Relaxed point defects in NaInCl4 (C2/m)

Each is one defect in a periodic cell, named by the atoms that it adds and removes. Nearby atoms may have rearranged, and its site needn't be the most stable one. Unless it was free, the lattice is the bulk crystal's, which may come from another functional.

One Na vacancy (Cl40In10Na9, net moment 1 μB), relaxed in r2SCAN+rVV10:
59
Lattice="-6.7553 -9.575 0.2567 0 -19.15 0 20.3313 19.15 10.9139" pbc="T T T"
Na 0 -15.391 0
Na 0 -11.502 0
Na 0 -7.648 0
Na 0 -3.759 0
Cl -1.843 -20.994 0.539
Cl -1.843 -17.306 0.539
Cl -1.863 -13.424 0.535
Cl -1.857 -9.575 0.541
Cl -1.863 -5.726 0.535
Cl 0.111 -19.15 2.836
Cl 0.1 -15.32 2.814
Cl 0.08 -11.497 2.822
Cl 0.08 -7.653 2.822
Cl 0.1 -3.83 2.814
Cl 3.34 -13.379 2.853
Cl 3.319 -9.575 2.886
Cl 3.34 -5.771 2.853
Cl 3.317 -1.927 2.864
Cl 3.317 1.927 2.864
In -1.63 -21.025 2.972
In -1.63 -17.275 2.972
In -1.677 -13.42 2.976
In -1.686 -9.575 2.973
In -1.677 -5.73 2.976
Cl 5.259 0 5.144
Cl 5.262 -15.311 5.151
Cl 5.275 -11.493 5.154
Cl 5.275 -7.657 5.154
Cl 5.262 -3.839 5.151
Na 10.166 -7.654 5.457
Na 10.166 -3.815 5.457
Na 10.166 0 5.457
Na 10.166 3.815 5.457
Na 10.166 7.654 5.457
Cl 8.317 -9.575 6.026
Cl 8.314 -5.736 6.02
Cl 8.301 -1.918 6.017
Cl 8.301 1.918 6.017
Cl 8.314 5.736 6.02
In 15.253 -3.845 8.195
In 15.262 0 8.197
In 15.253 3.845 8.195
In 15.206 7.7 8.198
In 15.206 11.45 8.198
Cl 10.259 -11.502 8.306
Cl 10.259 -7.648 8.306
Cl 10.236 -3.804 8.317
Cl 13.496 -1.922 8.349
Cl 10.257 0 8.284
Cl 13.496 1.922 8.349
Cl 10.236 3.804 8.317
Cl 13.465 9.575 8.335
Cl 13.476 -5.745 8.356
Cl 13.476 5.745 8.356
Cl 15.439 -3.849 10.636
Cl 15.433 0 10.63
Cl 15.439 3.849 10.636
Cl 15.419 7.731 10.631
Cl 15.419 11.419 10.631
